Relaxed point defects in Hf12TiN7 (R-3)

Each is one defect in a periodic cell, named by the atoms that it adds and removes. Nearby atoms may have rearranged, and its site needn't be the most stable one. Unless it was free, the lattice is the bulk crystal's, which may come from another functional.

One interstitial Be atom (BeHf48N28Ti4), relaxed in r2SCAN with the lattice free:
81
Lattice="5.7667 9.9605 -0.0127 5.7143 -9.9302 0.0099 0.0723 26.5328 -10.4952" pbc="T T T"
Hf 8.517 27.336 -10.467
Hf 5.439 28.114 -10.477
Hf 2.298 28.814 -10.478
Hf 7.553 30.367 -10.486
Hf 4.521 31.061 -10.494
Hf 6.717 33.443 -10.496
N 5.395 14.872 -9.241
N 7.528 17.115 -9.228
N 4.525 17.88 -9.238
N 5.76 23.241 -9.205
N 7.131 28.613 -9.174
N 4.113 29.348 -9.185
N 6.284 31.585 -9.213
Hf 4.942 12.955 -7.962
Hf 4.162 16.118 -7.96
Hf 7.117 15.396 -7.934
Hf 9.34 17.648 -7.934
Hf 6.214 18.357 -7.917
Hf 3.138 19.133 -7.912
Hf 8.46 20.678 -7.874
Hf 5.383 21.494 -7.861
Ti 5.834 29.843 -7.916
Hf 2.266 22.165 -7.84
Hf 7.457 23.73 -7.849
Hf 4.475 24.446 -7.846
Hf 6.694 26.817 -7.848
N 5.352 8.222 -6.608
N 7.496 10.472 -6.593
N 4.464 11.169 -6.589
Be 3.599 14.303 -6.571
N 5.832 16.608 -6.574
N 6.209 24.977 -6.551
N 7.074 21.964 -6.545
N 4.068 22.72 -6.547
Hf 4.877 6.392 -5.282
Hf 7.066 8.766 -5.294
Hf 4.069 9.411 -5.295
Hf 9.297 11.015 -5.281
Hf 6.16 11.696 -5.307
Hf 3.039 12.436 -5.282
Ti 11.479 13.283 -5.25
Hf 8.455 14.052 -5.202
Hf 5.421 14.903 -5.184
Hf 2.188 15.533 -5.163
Hf 7.526 17.134 -5.233
Hf 4.494 17.803 -5.229
Hf 6.633 20.154 -5.238
N 5.314 1.579 -3.962
N 4.452 4.568 -3.96
N 5.762 9.983 -3.954
N 7.459 3.831 -3.945
N 7.122 15.372 -3.908
N 4.068 16.096 -3.914
N 6.216 18.339 -3.926
Hf 4.866 -0.257 -2.666
Hf 7.041 2.103 -2.668
Hf 4.046 2.801 -2.657
Hf 9.291 4.381 -2.652
Hf 3.112 5.886 -2.656
Hf 6.139 5.067 -2.649
Ti 0.051 6.656 -2.618
Hf 8.439 7.432 -2.602
Hf 5.377 8.231 -2.626
Hf 2.24 8.923 -2.607
Hf 7.477 10.495 -2.622
Hf 4.478 11.177 -2.599
Hf 6.651 13.563 -2.602
N 5.328 -5.031 -1.339
N 7.467 -2.77 -1.341
N 4.445 -2.054 -1.343
N 5.766 3.311 -1.321
N 7.072 8.732 -1.312
N 4.06 9.462 -1.309
N 6.21 11.725 -1.321
Hf 4.037 -3.82 -0.061
Hf 9.289 -2.23 -0.059
Hf 3.075 -0.751 -0.067
Ti 5.8 9.989 -0.052
Hf 4.875 -6.863 -0.039
Hf 7.058 -4.485 -0.025
Hf 6.142 -1.554 -0.042
